Relaxed structures from a DFT study of these cases:
- the reaction Zn* + F* + Hacac(g) → Zn(acac)* + HF(g) at the added Zn atom (originally bonded to 5 F) on ZnF2(110) with one added ZnF2 unit
- the reaction Zn(acac)* + F* → ZnF(acac)(g) at the added Zn atom (originally bonded to 5 F) on ZnF2(110) with one added ZnF2 unit
- the reaction Zn* + 2 F* → ZnF2(g) at the added Zn atom (originally bonded to 5 F) on ZnF2(110) with one added ZnF2 unit
- the reaction Zn* + 2 F* + Hacac(g) → ZnF(acac)(g) + HF(g) at the added Zn atom (originally bonded to 5 F) on ZnF2(110) with one added ZnF2 unit
- the etch reaction ZnF2(s) + Hacac(g) → ZnF(acac)(g) + HF(g) of bulk ZnF2 (P42/mnm)
- the reaction Zn* + F* + Sn(acac)2(g) → Zn(acac)* + SnF(acac)(g) at the added Zn atom (originally bonded to 5 F) on ZnF2(110) with one added ZnF2 unit
- the reaction Zn* + 2 F* + Sn(acac)2(g) → ZnF(acac)(g) + SnF(acac)(g) at the added Zn atom (originally bonded to 5 F) on ZnF2(110) with one added ZnF2 unit
- the added Zn atom (originally bonded to 5 F) carrying 1 acac (the surface has 1 F fewer) on ZnF2(110) with one added ZnF2 unit

They can include metastable forms and reference structures, such as a clean host or a free molecule. Learned potentials proposed many of the starting structures, and made any amorphous part.

A slab (C5F97H7O2Zn49), relaxed in r2SCAN+rVV10 with the first 40 atoms held:
160
Lattice="13.2354 0 0 6.6177 12.4841 0 0 0 30" pbc="T T F"
F 0.038 0 6
F 6.654 0 6
F 6.655 3.121 6
F 13.273 3.121 6
F 6.655 6.242 6
F 13.272 6.242 6
F 6.656 9.364 6
F 13.272 9.363 6
F 4.474 1.561 6.997
F 11.092 1.561 6.997
F 4.474 4.682 6.997
F 11.091 4.682 6.997
F 4.474 7.803 6.997
F 11.091 7.803 6.997
F 11.091 10.924 6.997
F 17.709 10.924 6.997
Zn 6.56 1.561 7.133
Zn 13.178 1.561 7.133
Zn 6.56 4.682 7.133
Zn 13.178 4.682 7.133
Zn 6.56 7.803 7.133
Zn 13.178 7.803 7.133
Zn 6.56 10.924 7.133
Zn 13.178 10.924 7.133
F 2.024 1.561 7.246
F 8.642 1.561 7.245
F 8.642 4.682 7.246
F 15.259 4.682 7.246
F 8.642 7.803 7.246
F 15.259 7.803 7.245
F 8.642 10.924 7.246
F 15.259 10.924 7.246
Zn 3.267 0 7.312
Zn 9.885 0 7.311
Zn 3.267 3.121 7.311
Zn 9.884 3.121 7.311
Zn 9.884 6.242 7.312
Zn 16.502 6.242 7.311
Zn 9.884 9.363 7.312
Zn 16.502 9.363 7.311
F 13.079 6.253 8.546
F 13.077 9.353 8.544
F 6.465 3.122 8.558
F 13.083 3.127 8.558
F 6.467 6.246 8.562
F 6.464 9.362 8.558
F 13.079 12.48 8.557
F 19.698 12.483 8.554
F 10.022 0.005 9.261
F 3.403 3.124 9.259
F 10.016 3.147 9.263
F 3.377 6.245 9.265
F 10.022 6.276 9.293
F 10.019 9.328 9.291
F 16.615 9.361 9.265
F 10.014 12.454 9.261
F 1.318 1.559 10.423
F 7.933 1.557 10.434
F 14.559 4.677 10.426
F 14.559 10.934 10.415
Zn 3.307 1.559 10.524
Zn 9.922 1.566 10.537
F 7.934 4.685 10.458
Zn 13.226 6.224 10.514
F 7.938 7.806 10.505
F 14.546 7.804 10.491
Zn 13.225 9.385 10.51
F 7.928 10.917 10.467
Zn 6.612 0.009 10.567
Zn 13.232 0 10.55
Zn 6.618 3.124 10.562
Zn 13.234 3.112 10.566
Zn 3.308 4.68 10.558
Zn 9.925 4.706 10.591
Zn 6.617 6.242 10.563
F 5.284 7.799 10.646
Zn 16.541 7.803 10.554
Zn 6.609 9.359 10.555
Zn 9.92 10.89 10.59
Zn 16.541 10.929 10.552
F 5.293 1.563 10.663
F 11.909 1.562 10.662
F 5.287 4.676 10.653
F 11.923 4.676 10.668
Zn 9.929 7.807 10.693
F 11.946 7.803 10.737
F 11.919 10.931 10.664
F 18.521 10.93 10.651
F 3.215 0.028 11.812
F 9.822 3.092 11.829
F 3.203 3.122 11.852
F 9.86 6.212 11.927
F 16.468 6.243 11.859
F 9.881 9.397 11.935
F 16.467 9.367 11.856
F 16.443 12.479 11.855
F 13.453 6.16 12.532
F 13.462 9.47 12.519
F 0.097 0.027 12.552
F 6.776 0.008 12.576
F 6.728 3.103 12.562
F 13.419 3.095 12.568
F 6.666 6.219 12.56
F 6.635 9.374 12.553
Zn 13.361 7.819 13.625
Zn 3.353 0.03 13.748
F 11.264 4.595 13.739
F 11.308 7.837 13.716
Zn 3.31 3.136 13.802
Zn 9.979 3.093 13.782
Zn 3.382 6.24 13.805
Zn 16.609 9.366 13.801
Zn 16.542 12.471 13.805
F 11.206 1.53 13.918
F 4.584 1.58 13.888
F 4.568 4.664 13.925
F 8.713 7.814 13.894
Zn 6.665 10.94 13.935
F 17.807 10.942 13.931
F 8.722 10.996 13.939
F 11.242 11.001 13.851
Zn 6.66 1.55 13.996
Zn 13.281 1.566 14.003
F 8.728 4.582 14.036
Zn 6.678 4.662 13.996
Zn 13.255 4.679 13.998
Zn 9.94 6.206 13.952
F 4.586 7.81 13.978
Zn 6.695 7.798 13.975
F 15.362 7.8 14.034
Zn 9.951 9.385 14.004
Zn 13.261 10.916 14.02
F 8.744 1.536 14.121
F 2.132 1.579 14.137
F 15.337 4.729 14.144
F 15.344 10.877 14.156
F 6.557 3.101 15.139
F 6.602 6.236 15.118
F 13.136 6.411 15.098
F 13.136 9.197 15.084
F 6.645 9.385 15.112
F 6.62 12.477 15.131
F 13.229 3.142 15.151
F 13.227 12.462 15.161
F 10.429 6.325 15.794
Zn 11.796 7.675 16.03
O 10.428 9.186 15.966
H 9.287 11.652 16.316
H 8.121 10.346 16.474
C 8.989 10.81 16.948
C 10.102 9.823 17.051
O 12.357 7.945 17.83
H 8.708 11.206 17.92
C 10.723 9.633 18.279
C 11.786 8.767 18.61
H 10.35 10.247 19.086
C 12.316 8.778 20.012
H 13.39 8.968 19.981
H 12.182 7.783 20.44
H 11.83 9.517 20.644

A slab (C5F97H7O2Zn49), relaxed in r2SCAN+rVV10 with the first 40 atoms held:
160
Lattice="13.2354 0 0 6.6177 12.4841 0 0 0 30" pbc="T T F"
F 0.038 0 6
F 6.654 0 6
F 6.655 3.121 6
F 13.273 3.121 6
F 6.655 6.242 6
F 13.272 6.242 6
F 6.656 9.364 6
F 13.272 9.363 6
F 4.474 1.561 6.997
F 11.092 1.561 6.997
F 4.474 4.682 6.997
F 11.091 4.682 6.997
F 4.474 7.803 6.997
F 11.091 7.803 6.997
F 11.091 10.924 6.997
F 17.709 10.924 6.997
Zn 6.56 1.561 7.133
Zn 13.178 1.561 7.133
Zn 6.56 4.682 7.133
Zn 13.178 4.682 7.133
Zn 6.56 7.803 7.133
Zn 13.178 7.803 7.133
Zn 6.56 10.924 7.133
Zn 13.178 10.924 7.133
F 2.024 1.561 7.246
F 8.642 1.561 7.245
F 8.642 4.682 7.246
F 15.259 4.682 7.246
F 8.642 7.803 7.246
F 15.259 7.803 7.245
F 8.642 10.924 7.246
F 15.259 10.924 7.246
Zn 3.267 0 7.312
Zn 9.885 0 7.311
Zn 3.267 3.121 7.311
Zn 9.884 3.121 7.311
Zn 9.884 6.242 7.312
Zn 16.502 6.242 7.311
Zn 9.884 9.363 7.312
Zn 16.502 9.363 7.311
F 13.08 6.252 8.547
F 13.078 9.353 8.545
F 6.465 3.122 8.559
F 13.083 3.127 8.558
F 6.469 6.245 8.563
F 6.466 9.362 8.559
F 13.08 12.48 8.558
F 19.699 12.482 8.555
F 10.018 0.004 9.261
F 3.4 3.125 9.26
F 10.013 3.145 9.263
F 3.373 6.244 9.266
F 10.019 6.273 9.292
F 10.016 9.331 9.289
F 16.612 9.361 9.265
F 10.01 12.455 9.261
F 1.316 1.56 10.428
F 7.932 1.557 10.438
F 14.557 4.678 10.433
F 14.558 10.934 10.42
Zn 3.306 1.56 10.523
Zn 9.92 1.564 10.537
F 7.933 4.684 10.465
Zn 13.225 6.224 10.517
F 7.935 7.806 10.508
F 14.546 7.804 10.492
Zn 13.223 9.385 10.511
F 7.926 10.916 10.477
Zn 6.611 0.009 10.567
Zn 13.229 0 10.551
Zn 6.616 3.123 10.562
Zn 13.232 3.112 10.565
Zn 3.307 4.681 10.559
Zn 9.923 4.703 10.591
Zn 6.615 6.242 10.567
F 5.281 7.797 10.641
Zn 16.54 7.803 10.555
Zn 6.606 9.359 10.557
Zn 9.918 10.892 10.592
Zn 16.539 10.928 10.553
F 18.518 10.93 10.647
F 5.291 1.563 10.66
F 11.907 1.563 10.657
F 5.285 4.677 10.653
F 11.921 4.676 10.668
Zn 9.927 7.805 10.683
F 11.944 7.801 10.732
F 11.918 10.932 10.662
F 3.217 0.032 11.812
F 9.824 3.089 11.83
F 3.204 3.124 11.852
F 9.859 6.211 11.923
F 16.471 6.245 11.862
F 9.89 9.39 11.926
F 16.469 9.366 11.859
F 16.447 12.478 11.857
F 13.448 6.165 12.537
F 13.456 9.465 12.517
F 0.079 0.03 12.552
F 6.776 0.01 12.578
F 6.717 3.102 12.563
F 13.409 3.096 12.569
F 6.659 6.222 12.565
F 6.614 9.368 12.557
Zn 13.358 7.822 13.638
F 11.256 4.594 13.745
F 11.305 7.829 13.726
Zn 3.338 0.03 13.752
Zn 3.307 3.139 13.802
Zn 9.973 3.089 13.783
Zn 3.382 6.243 13.809
Zn 16.605 9.367 13.805
F 11.238 11.006 13.834
Zn 16.538 12.47 13.807
F 11.2 1.529 13.93
F 4.574 1.58 13.898
F 4.564 4.666 13.933
Zn 9.929 6.202 13.943
F 8.715 7.817 13.888
Zn 6.66 10.938 13.935
F 17.804 10.941 13.949
F 8.714 10.986 13.893
Zn 6.651 1.549 14
Zn 13.274 1.567 14.003
F 8.721 4.577 14.029
Zn 6.672 4.664 13.994
Zn 13.25 4.68 13.994
F 4.585 7.815 14.001
Zn 6.698 7.806 13.994
F 15.36 7.799 14.038
Zn 9.953 9.387 13.987
Zn 13.256 10.919 14.015
F 8.736 1.533 14.123
F 2.123 1.586 14.129
F 15.332 4.733 14.143
F 15.339 10.88 14.153
F 6.553 3.102 15.14
F 6.606 6.236 15.122
F 13.121 6.407 15.105
F 13.143 9.207 15.082
F 6.687 9.397 15.123
F 6.634 12.477 15.131
F 13.221 3.145 15.151
F 13.205 12.461 15.165
F 10.394 6.325 15.793
Zn 11.766 7.656 16.033
O 10.457 9.22 15.953
H 9.86 11.938 16.181
H 8.465 10.852 16.332
C 9.389 11.171 16.811
C 10.338 10.026 16.963
O 12.402 7.968 17.8
H 9.167 11.641 17.765
C 11.037 9.897 18.156
C 12.007 8.938 18.514
H 10.823 10.65 18.901
H 13.733 9.044 19.74
C 12.65 9.036 19.865
H 12.404 8.139 20.437
H 12.336 9.916 20.419
